Relaxed surfaces of SrGa2S4 (Fddd)

Miller indices refer to the conventional cell with roughly a = 12.2 Å, b = 20.6 Å, c = 21.0 Å. A slab's termination, or an adsorbate's site, needn't be the most stable one. Unless it was free, the lattice is the bulk crystal's, which may come from another functional.

A (011) slab (32 Ga, 64 S and 16 Sr atoms), relaxed in r2SCAN with the first 40 atoms held:
112
Lattice="12.258 0 0 0 14.7186 0 0 0 29.2362" pbc="T T F"
Ga 2.012 4.981 12.001
Ga 4.117 12.34 12.001
Ga 7.681 4.401 12.614
Ga 10.706 11.76 12.614
Sr 1.532 0.529 12.794
Sr 7.661 0.529 12.794
Sr 4.597 7.889 12.794
Sr 10.726 7.889 12.794
Ga 10.706 4.017 12.974
Ga 7.681 11.377 12.974
Ga 4.117 3.438 13.586
Ga 2.012 10.797 13.586
S 6.313 3.112 13.945
S 12.074 10.471 13.945
S 3.051 5.438 13.998
S 9.208 5.429 13.998
S 3.078 12.797 13.998
S 9.179 12.789 13.998
S 12.181 2.822 14.178
S 6.206 10.182 14.178
S 3.142 1.961 15.058
S 2.987 9.32 15.058
S 6.142 6.735 15.269
S 12.243 6.736 15.278
S 6.144 14.095 15.278
S 12.245 14.095 15.269
S 9.01 1.733 15.352
S 9.377 9.093 15.352
Ga 11.206 1.382 15.685
Ga 7.181 8.741 15.685
Ga 4.616 0.781 16.277
Ga 1.513 8.14 16.277
Sr 1.532 4.258 16.447
Sr 4.597 11.618 16.447
Sr 7.661 4.311 16.499
Sr 10.726 11.671 16.499
Ga 7.642 0.429 16.668
Ga 10.745 7.789 16.668
Ga 5.077 7.188 17.26
Ga 1.052 14.547 17.26
S 3.393 1.53 7.901
S 5.941 6.519 7.913
S 11.997 6.628 7.863
S 2.736 8.889 7.901
S 0.188 13.878 7.913
S 6.39 13.987 7.863
S 8.011 2.945 8.027
S 10.376 10.304 8.027
Ga 1.603 0.647 8.833
Ga 4.526 8.006 8.833
Ga 7.619 0.969 8.903
Ga 10.768 8.328 8.903
Ga 4.752 0.121 9.149
Ga 1.377 7.48 9.149
Sr 5.138 3.855 9.179
Sr 10.439 4.236 9.158
Sr 0.991 11.214 9.179
Sr 7.948 11.595 9.158
Ga 7.106 7.055 9.82
Ga 11.281 14.415 9.82
S 9.304 6.916 10.08
S 9.083 14.276 10.08
S 0.117 1.692 10.214
S 6.012 9.051 10.214
S 3.004 6.345 10.296
S 3.125 13.704 10.296
S 5.992 1.422 10.562
S 0.137 8.782 10.562
S 6.221 5.624 11.426
S 12.166 12.984 11.426
S 3.098 3.004 11.583
S 9.19 2.982 11.614
S 12.069 5.302 11.63
S 9.197 10.342 11.614
S 3.031 10.363 11.583
S 6.318 12.661 11.63
S 0.024 1.844 17.647
S 2.898 6.82 17.59
S 6.105 9.203 17.647
S 3.231 14.18 17.59
S 6.11 1.797 17.688
S 0.019 9.156 17.688
S 9.249 6.618 17.877
S 9.138 13.978 17.877
S 3.197 3.293 18.714
S 2.932 10.652 18.714
S 6.041 5.736 18.889
S 0.088 13.095 18.889
S 9.118 3.187 19.076
S 9.269 10.546 19.076
S 0.15 5.355 19.233
S 5.979 12.714 19.233
Ga 10.201 5.231 19.451
Ga 8.186 12.59 19.451
Sr 10.903 0.808 20.068
Ga 4.464 4.57 20.1
Sr 7.484 8.167 20.068
Ga 1.665 11.929 20.1
Sr 3.946 0.806 20.196
Sr 2.183 8.165 20.196
Ga 1.555 3.857 20.34
Ga 4.574 11.216 20.34
Ga 7.638 4.157 20.489
Ga 10.749 11.516 20.489
S 1.116 1.886 21.228
S 5.013 9.246 21.228
S 8.96 5.752 21.346
S 9.427 13.112 21.346
S 5.858 3.22 21.363
S 2.886 5.456 21.419
S 0.271 10.58 21.363
S 3.243 12.815 21.419

A (112) slab (48 Ga, 96 S and 24 Sr atoms), relaxed in r2SCAN:
168
Lattice="11.9857 0 0 -0.5508 29.7666 0 0 0 25.6679" pbc="T T F"
S 4.501 3.509 7.618
S 4.191 18.411 7.678
S 7.299 0.696 7.763
S 6.985 15.584 7.775
S 1.409 0.554 7.946
S 1.077 15.422 7.948
S 10.26 3.011 7.968
S 9.951 17.913 8.017
S 0.258 9.933 8.337
S 2.92 12.331 8.309
S 11.413 24.845 8.345
S 2.584 27.232 8.331
S 6.217 10.04 8.433
S 8.947 12.378 8.402
S 5.441 24.947 8.425
S 8.625 27.252 8.437
Ga 5.803 2.201 8.716
Ga 2.426 10.318 8.737
Ga 5.492 17.074 8.742
Ga 8.391 10.368 8.773
Ga 9.272 25.271 8.835
Ga 0.028 2.032 8.873
Ga -0.288 16.898 8.902
Ga 3.277 25.295 8.855
Ga 8.788 1.64 9.139
Sr -0.109 12.901 9.1
Sr 5.832 13.085 9.091
Sr -0.324 27.82 9.115
Sr 5.605 28.003 9.092
Ga 8.478 16.515 9.157
Sr 3.138 5.33 9.284
Sr 2.775 20.231 9.308
Sr 9.008 5.421 9.368
Sr 8.647 20.314 9.396
S 0.037 6.224 9.685
S 6.062 6.305 9.723
S 9.233 8.535 9.711
S -0.289 21.121 9.672
S 5.714 21.196 9.703
S 3.237 8.524 9.753
S 2.463 23.438 9.764
S 8.435 23.443 9.767
Ga 2.543 0.949 9.906
Ga 5.533 8.54 9.947
Ga 11.539 8.483 9.884
Ga 2.228 15.798 9.903
Ga 0.165 23.389 9.88
Ga 6.127 23.449 9.933
S 4.721 0.767 10.236
S 4.409 15.605 10.223
S 7.426 3.079 10.277
S 7.123 17.939 10.317
S 10.449 0.559 10.381
S 1.441 2.974 10.374
S 10.147 15.413 10.373
S 1.153 17.824 10.395
S 1.315 14.343 11.463
S 1.06 29.273 11.475
S 4.439 11.789 11.629
S 4.141 26.684 11.629
S 10.454 11.786 11.656
S 7.2 14.13 11.691
S 10.169 26.676 11.66
S 6.935 29.026 11.708
Ga 0.559 6.432 11.926
Ga 11.321 21.294 11.943
Ga 9.143 28.711 11.945
Ga 6.532 6.462 11.966
Ga 9.401 13.808 11.966
Ga 5.332 21.319 11.968
S 0.067 8.663 12.12
S -0.272 23.54 12.141
S 2.838 6.219 12.187
S 8.824 6.249 12.225
S 6.053 8.693 12.186
S 3.041 21.083 12.217
S 9.034 21.098 12.243
S 5.715 23.564 12.201
Ga 2.922 13.235 12.589
Ga 2.636 28.127 12.594
Sr 6.124 1.864 12.758
Sr 9.053 9.303 12.805
Sr 5.778 16.712 12.751
Sr 8.717 24.158 12.799
Sr 0.134 1.853 12.869
Sr 3.073 9.298 12.917
Sr -0.201 16.707 12.863
Sr 2.728 24.146 12.91
Ga 5.93 12.775 13.079
Ga 5.665 27.65 13.074
S 11.803 4.913 13.425
S 0.028 19.761 13.443
S 3.136 2.446 13.467
S 9.123 2.471 13.527
S 5.811 4.927 13.451
S 2.799 17.318 13.482
S 8.785 17.347 13.548
S 6.014 19.792 13.481
Ga 3.52 4.692 13.7
Ga 9.516 4.717 13.725
Ga 11.436 12.202 13.702
Ga 2.32 19.548 13.702
Ga 8.293 19.578 13.742
Ga 11.144 27.066 13.723
S 1.652 11.881 13.977
S 4.413 14.221 14.038
S 10.383 14.224 14.012
S 1.366 26.751 13.96
S 4.159 29.093 14.038
S 10.118 29.101 14.008
S 7.536 11.668 14.205
S 7.241 26.504 14.193
S 7.699 8.186 15.273
S 10.69 10.598 15.295
S 7.41 23.036 15.294
S 10.388 25.451 15.287
S 1.728 8.072 15.351
S 4.442 10.406 15.445
S 1.426 22.931 15.391
S 4.13 25.243 15.432
Ga 2.724 2.561 15.735
Ga 3.319 17.471 15.721
Ga 8.686 2.621 15.788
Ga 6.624 10.212 15.765
Ga 9.298 17.527 15.783
Ga 6.309 25.061 15.762
S 0.417 2.567 15.901
S 6.389 2.572 15.904
S 5.614 17.486 15.915
S 2.79 19.706 15.945
S 3.137 4.814 15.965
S 9.141 4.889 15.995
S 11.604 17.476 15.957
S 8.814 19.787 15.983
Sr 0.205 5.696 16.272
Sr -0.156 20.589 16.3
Sr 6.077 5.779 16.36
Sr 5.714 20.68 16.383
Ga 0.374 9.495 16.511
Ga 0.063 24.37 16.529
Sr 3.02 12.926 16.577
Sr 8.961 13.109 16.568
Sr 2.696 27.774 16.575
Sr 8.625 27.957 16.553
Ga 5.574 0.716 16.813
Ga 11.565 0.739 16.833
Ga 9.14 9.112 16.766
Ga 8.824 23.979 16.795
Ga 3.36 8.937 16.926
Ga 0.461 15.642 16.895
Ga 6.425 15.693 16.93
Ga 3.049 23.81 16.952
S 3.41 1.064 17.243
S 2.634 15.97 17.235
S -0.324 28.525 17.231
S 9.424 1.165 17.323
S -0.095 13.633 17.266
S 8.594 16.077 17.331
S 5.716 28.545 17.337
S 5.931 13.679 17.359
S 10.886 8.098 17.65
S 7.775 10.588 17.72
S 10.577 22.999 17.7
S 7.443 25.456 17.722
S 1.866 10.427 17.893
S 1.552 25.314 17.905
S 4.661 7.6 17.99
S 4.35 22.501 18.05

A (001) slab (16 Ga, 32 S and 8 Sr atoms), relaxed in r2SCAN with the first 12 atoms held:
56
Lattice="11.9857 0 0 -5.7174 10.5341 0 0 0 25.951" pbc="T T F"
S 1.565 2.618 12.043
S 7.562 2.649 12.043
S -1.299 7.89 12.049
S 4.708 7.912 12.049
Sr -4.288 7.901 12.92
Sr -1.429 2.634 12.957
Sr 4.563 2.634 12.994
Sr 1.705 7.901 12.957
S 0.013 0.009 13.871
S 5.999 0.011 13.866
S 3.128 5.256 13.866
S 9.114 5.258 13.871
Sr 4.563 2.634 8.264
Sr -4.288 7.901 8.277
S 7.475 2.606 8.583
S 1.652 2.661 8.583
S -1.381 7.914 8.565
S 4.79 7.887 8.565
S 10.673 0.98 10.258
Ga 0.924 1.287 10.288
Ga 8.203 3.98 10.288
S -1.546 4.287 10.258
S 1.412 6.243 10.332
Ga -0.849 6.417 10.299
Ga 5.119 6.486 10.341
Ga -1.71 9.315 10.341
Ga 4.258 9.384 10.299
S 1.998 9.558 10.332
Ga 7.112 1.151 10.367
Ga 2.015 4.116 10.367
S 7.402 6.106 10.432
S -3.992 9.695 10.432
S 4.784 0.887 10.454
S 4.343 4.38 10.454
S 0.264 6.781 15.447
S 3.146 9.02 15.447
S 8.92 1.998 15.495
S 0.207 3.269 15.495
Ga 7.443 0.311 15.575
Ga 1.094 1.101 15.567
S 3.25 1.588 15.619
S 5.877 3.679 15.619
Ga 8.033 4.166 15.567
Ga 1.684 4.956 15.575
Ga 4.645 5.582 15.612
Ga -1.987 6.472 15.611
S 6.185 7.212 15.623
S -2.776 8.589 15.623
Ga 5.397 9.329 15.611
Ga -1.235 10.219 15.612
S -0.029 0.076 17.334
S 9.156 5.191 17.334
S 3.076 5.346 17.347
S 0.333 10.455 17.347
Sr 1.705 7.901 17.605
Sr -1.429 2.634 17.681

A (113) slab (32 Ga, 64 S and 16 Sr atoms), relaxed in r2SCAN with the first 39 atoms held:
112
Lattice="11.9857 0 0 2.5833 18.9795 0 0 0 27.7492" pbc="T T F"
Ga 6.071 1 11.865
Ga 9.048 0.44 12.247
Ga 5.15 18.735 12.711
Sr 8.989 4.348 12.755
Sr 2.996 4.368 12.786
Ga 2.446 8.988 12.873
Ga 8.439 8.984 12.867
S 7.362 18.408 12.941
S 6.149 8.808 13.015
S 12.142 8.784 12.978
S 13.171 18.064 13.17
S 1.554 1.677 13.478
S 7.554 1.682 13.482
S 5.991 4.888 13.538
S 2.852 11.171 13.482
S 8.859 11.153 13.494
S 7.278 14.371 13.536
S 13.265 14.372 13.542
S 11.988 4.862 13.555
S 4.257 16.974 13.896
S 9.146 7.197 14.035
S 3.153 7.221 14.071
S 10.066 16.629 14.125
Ga 5.445 7.025 14.188
Ga 11.438 7.013 14.17
Sr 11.848 11.645 14.214
Sr 5.855 11.666 14.244
Ga 12.278 16.291 14.337
Ga 5.796 15.598 14.789
Ga 8.773 15.03 15.159
Ga 2.291 14.338 15.611
Sr 0.138 0.004 15.734
Sr 8.714 18.963 15.703
Ga 6.541 4.624 15.759
Ga 12.534 4.636 15.778
S 4.503 13.999 15.823
S 8.832 4.428 15.877
S 2.839 4.452 15.913
S 10.312 13.655 16.052
S 4.299 4.031 7.718
S 10.153 4.221 7.652
S 7.443 7.124 7.967
S 1.116 6.453 8.252
Sr 8.889 1.889 8.792
Ga 2.854 5.211 8.887
Ga 8.663 5.606 8.852
Ga 11.661 4.917 9.195
Ga 5.285 4.023 9.745
Sr 5.913 8.44 9.984
Sr 11.811 8.574 10.048
S 2.579 13.231 10.037
S 7.503 3.975 10.102
S 8.569 13.263 10.076
S 1.299 3.614 10.155
S 5.752 15.565 10.402
Ga 6.397 13.544 10.538
S 11.756 15.575 10.472
S 4.235 5.951 10.578
S 10.266 6.091 10.561
S 2.857 9.279 10.602
S 8.854 9.321 10.613
Ga 12.416 13.552 10.551
S 4.164 18.723 10.624
S 10.153 18.786 10.558
S 4.483 2.299 11.003
S 5.582 11.551 11.07
S 11.567 11.571 11.073
S 10.403 2.031 11.237
Ga 3.282 11.463 11.233
Ga 0.682 1.677 11.344
Ga 9.258 11.486 11.257
Sr 2.833 16.065 11.338
Sr 8.761 16.074 11.369
S 5.959 6.735 16.432
S 11.985 6.801 16.411
S 10.533 10.054 16.422
S 7.285 16.239 16.417
S 13.268 16.224 16.404
S 3.123 0.476 16.461
S 9.162 0.489 16.469
S 4.547 9.931 16.483
S 5.788 2.816 16.845
S 13.525 12.43 16.874
S 11.863 2.878 16.976
Sr 2.976 7.45 16.982
Sr 8.901 7.513 17.025
S 7.232 12.154 16.994
Ga 3.473 2.638 17.102
Ga 9.609 2.677 17.122
Ga 9.408 11.928 17.301
Ga 3.187 11.115 17.885
Ga 11.962 10.694 18.061
Ga 6.166 10.445 18.193
Sr 5.752 14.412 18.637
Sr 11.749 14.626 18.639
Ga 2.647 0.172 18.714
Ga 8.79 0.158 18.701
S 9.041 18.83 18.734
S 0.38 0.067 18.824
S 1.715 9.55 18.784
S 7.471 8.941 19.022
S 8.996 2.369 19.337
S 10.573 11.93 19.283
S 3.179 2.347 19.359
S 4.674 11.724 19.443
Ga 8.073 16.928 19.365
Ga 14.22 17.053 19.372
S 2.799 15 19.454
S 8.775 14.94 19.568
Sr 6.088 2.502 19.675
S 5.958 17.355 19.88
S 12.054 17.393 19.923
